Relaxed structures: CuGa2AsTe2

In CuGa2AsTe2, a fraction x of the Cu atoms was replaced by Ag. Every composition used one cell of 12 atoms with 2 of these sites, and the atoms and the lattice relaxed.

CuGa2AsTe2 (F222), relaxed in r2SCAN (VASP):
{"group": "F222", "cell": {"a": 5.883, "b": 5.884, "c": 17.849}, "sites": [["As", "4d", 0.25, 0.25, 0.75], ["Cu", "4a", 0, 0, 0], ["Ga", "8g", 0, 0, 0.3266], ["Te", "8h", 0.25, 0.25, 0.0821]]}

CuGa2AsTe2 (started in F222), relaxed in PBEsol (GPAW) (doubtful: it relaxed to a cell whose proportions differ from the given one's by over 8%):
{"group": "I-4m2", "cell": {"a": 4.155, "c": 17.742}, "sites": [["As", "2c", 0, 0.5, 0.25], ["Cu", "2a", 0, 0, 0], ["Ga", "4e", 0, 0, 0.3275], ["Te", "4f", 0, 0.5, 0.5805]]}

CuGa2AsTe2 (started in F222), relaxed in rVV10 (VASP):
{"group": "I-4m2", "cell": {"a": 4.248, "c": 18.151}, "sites": [["As", "2c", 0, 0.5, 0.25], ["Cu", "2a", 0, 0, 0], ["Ga", "4e", 0, 0, 0.327], ["Te", "4f", 0, 0.5, 0.5812]]}

CuGa2AsTe2 (started in F222), relaxed in optPBE-vdW (VASP):
{"group": "I-4m2", "cell": {"a": 4.239, "c": 18.154}, "sites": [["As", "2c", 0, 0.5, 0.25], ["Cu", "2a", 0, 0, 0], ["Ga", "4e", 0, 0, 0.3269], ["Te", "4f", 0, 0.5, 0.5817]]}

CuGa2AsTe2 (F222), relaxed in vdW-DF2 (SIESTA):
{"group": "F222", "cell": {"a": 6.211, "b": 6.212, "c": 18.789}, "sites": [["As", "4d", 0.25, 0.25, 0.75], ["Cu", "4a", 0, 0, 0], ["Ga", "8g", 0, 0, 0.3264], ["Te", "8h", 0.25, 0.25, 0.0824]]}

CuAgGa4As2Te4 (C222), relaxed in r2SCAN (VASP):
{"group": "C222", "cell": {"a": 5.926, "b": 18.304, "c": 5.929}, "sites": [["Ag", "2a", 0, 0, 0], ["As", "4k", 0.25, 0.25, 0.2459], ["Cu", "2c", 0, 0.5, 0.5], ["Ga", "4g", 0, 0.3251, 0], ["Ga", "4h", 0, 0.1765, 0.5], ["Te", "8l", 0.2396, 0.4122, 0.7379]]}

CuAgGa4As2Te4 (C222), relaxed in PBEsol (GPAW) (doubtful: it relaxed to a cell whose proportions differ from the given one's by over 8%):
{"group": "C222", "cell": {"a": 5.923, "b": 18.109, "c": 5.927}, "sites": [["Ag", "2a", 0, 0, 0], ["As", "4k", 0.25, 0.25, 0.2457], ["Cu", "2c", 0, 0.5, 0.5], ["Ga", "4g", 0, 0.3263, 0], ["Ga", "4h", 0, 0.1756, 0.5], ["Te", "8l", 0.24, 0.4143, 0.738]]}

CuAgGa4As2Te4 (C222), relaxed in rVV10 (VASP):
{"group": "C222", "cell": {"a": 6.052, "b": 18.567, "c": 6.056}, "sites": [["Ag", "2a", 0, 0, 0], ["As", "4k", 0.25, 0.25, 0.2455], ["Cu", "2c", 0, 0.5, 0.5], ["Ga", "4g", 0, 0.3257, 0], ["Ga", "4h", 0, 0.1761, 0.5], ["Te", "8l", 0.2396, 0.4133, 0.7377]]}

CuAgGa4As2Te4 (C222), relaxed in optPBE-vdW (VASP):
{"group": "C222", "cell": {"a": 6.038, "b": 18.588, "c": 6.04}, "sites": [["Ag", "2a", 0, 0, 0], ["As", "4k", 0.25, 0.25, 0.2457], ["Cu", "2c", 0, 0.5, 0.5], ["Ga", "4g", 0, 0.3255, 0], ["Ga", "4h", 0, 0.1763, 0.5], ["Te", "8l", 0.2399, 0.4128, 0.738]]}

CuAgGa4As2Te4 (C222), relaxed in vdW-DF2 (SIESTA):
{"group": "C222", "cell": {"a": 6.25, "b": 19.268, "c": 6.249}, "sites": [["Ag", "2a", 0, 0, 0], ["As", "4k", 0.25, 0.25, 0.2457], ["Cu", "2c", 0, 0.5, 0.5], ["Ga", "4g", 0, 0.3251, 0], ["Ga", "4h", 0, 0.1765, 0.5], ["Te", "8l", 0.2399, 0.4121, 0.7385]]}

AgGa2AsTe2 (I-4m2), relaxed in PBEsol (GPAW) (doubtful: it relaxed to a cell whose proportions differ from the given one's by over 8%):
{"group": "I-4m2", "cell": {"a": 4.195, "c": 18.72}, "sites": [["Ag", "2a", 0, 0, 0], ["As", "2c", 0, 0.5, 0.25], ["Ga", "4e", 0, 0, 0.3229], ["Te", "4f", 0, 0.5, 0.5916]]}

AgGa2AsTe2 (started in I-4m2), relaxed in vdW-DF2 (SIESTA):
{"group": "F222", "cell": {"a": 6.241, "b": 6.243, "c": 19.975}, "sites": [["Ag", "4a", 0, 0, 0], ["As", "4d", 0.25, 0.25, 0.75], ["Ga", "8g", 0, 0, 0.3217], ["Te", "8h", 0.25, 0.25, 0.0942]]}
